Relaxed crystal structures

Li3Zn3Ti6O16 (P21), relaxed in r2SCAN+U:
{"group": "P2_1", "cell": {"a": 8.373, "b": 8.379, "c": 8.407, "beta": 89.72}, "sites": [["Li", "2a", 0.1243, 0, 0.1237], ["Li", "2a", 0.2473, 0.1258, 0.5024], ["Li", "2a", 0.3745, 0.7454, 0.6275], ["Zn", "2a", 0.0035, 0.3749, 0.255], ["Zn", "2a", 0.253, 0.6235, 0.0062], ["Zn", "2a", 0.4975, 0.3687, 0.7534], ["Ti", "2a", 0.1175, 0.2525, 0.8743], ["Ti", "2a", 0.1197, 0.4992, 0.635], ["Ti", "2a", 0.1322, 0.7592, 0.3795], ["Ti", "2a", 0.3633, 0.9876, 0.8726], ["Ti", "2a", 0.3666, 0.2395, 0.1391], ["Ti", "2a", 0.3869, 0.4956, 0.385], ["O", "2a", 0.1126, 0.7479, 0.1441], ["O", "2a", 0.1099, 0.9816, 0.3755], ["O", "2a", 0.1063, 0.2637, 0.6308], ["O", "2a", 0.1262, 0.7326, 0.6101], ["O", "2a", 0.127, 0.4963, 0.8595], ["O", "2a", 0.1402, 0.5124, 0.3891], ["O", "2a", 0.1428, 0.2475, 0.1171], ["O", "2a", 0.1422, 0.0026, 0.8766], ["O", "2a", 0.3612, 0.7322, 0.3744], ["O", "2a", 0.3615, 0.4941, 0.6093], ["O", "2a", 0.3608, 0.2332, 0.889], ["O", "2a", 0.3771, 0.2649, 0.3583], ["O", "2a", 0.3792, 0.0134, 0.1106], ["O", "2a", 0.387, 0.484, 0.1394], ["O", "2a", 0.3911, 0.764, 0.8788], ["O", "2a", 0.3921, -0.0014, 0.6439]]}

BaSrTi2O6 (P4/mmm), relaxed in r2SCAN+U:
{"group": "P4/mmm", "cell": {"a": 3.955, "c": 7.906}, "sites": [["Ba", "1a", 0, 0, 0], ["Sr", "1b", 0, 0, 0.5], ["Ti", "2h", 0.5, 0.5, 0.2551], ["O", "1c", 0.5, 0.5, 0], ["O", "1d", 0.5, 0.5, 0.5], ["O", "4i", 0, 0.5, 0.2584]]}

NaDyTi2O6 (Imm2), relaxed in r2SCAN+U:
{"group": "Imm2", "cell": {"a": 5.42, "b": 7.563, "c": 5.388}, "sites": [["Na", "2a", 0, 0, 0], ["Dy", "2b", 0, 0.5, 0.0323], ["Ti", "4d", 0, 0.2473, 0.514], ["O", "2a", 0, 0, 0.4251], ["O", "2b", 0, 0.5, 0.6166], ["O", "8e", 0.2405, 0.3021, 0.2469]]}

NaDyTi2O6 (Pmn21), relaxed in r2SCAN+U:
{"group": "Pmn2_1", "cell": {"a": 7.57, "b": 5.484, "c": 5.284}, "sites": [["Na", "2a", 0, 0.2165, 0], ["Dy", "2a", 0, 0.6806, 0.4792], ["Ti", "4b", 0.2479, 0.2359, 0.4851], ["O", "2a", 0, 0.2739, 0.5727], ["O", "2a", 0, 0.7756, 0.8959], ["O", "4b", 0.1985, 0.9447, 0.3044], ["O", "4b", 0.2097, 0.4621, 0.2138]]}

Ba7SrTi8O24 (I4mm), relaxed in r2SCAN+U:
{"group": "I4mm", "cell": {"a": 7.944, "c": 16.268}, "sites": [["Ba", "2a", 0, 0, 0], ["Ba", "2a", 0, 0, 0.2487], ["Ba", "2a", 0, 0, 0.4982], ["Ba", "4b", 0, 0.5, 0.2489], ["Ba", "4b", 0, 0.5, 0.4991], ["Sr", "2a", 0, 0, 0.7523], ["Ti", "8c", 0.2483, 0.2483, 0.6287], ["Ti", "8c", 0.2489, 0.2489, 0.8771], ["O", "8c", 0.2458, 0.2458, 0.7418], ["O", "8c", 0.2495, 0.2495, 0.9908], ["O", "8d", 0.2466, 0, 0.8679], ["O", "8d", 0.2479, 0, 0.6198], ["O", "8d", 0.2511, 0, 0.1207], ["O", "8d", 0.2511, 0, 0.3687]]}

NaGdTi2O6 (Pmn21), relaxed in HSE06:
{"group": "Pmn2_1", "cell": {"a": 7.588, "b": 5.477, "c": 5.326}, "sites": [["Na", "2a", 0, 0.2242, 0], ["Gd", "2a", 0, 0.6877, 0.4854], ["Ti", "4b", 0.2473, 0.2358, 0.4856], ["O", "2a", 0, 0.2698, 0.5719], ["O", "2a", 0, 0.7702, 0.9147], ["O", "4b", 0.2047, 0.9505, 0.3039], ["O", "4b", 0.2138, 0.4624, 0.2233]]}
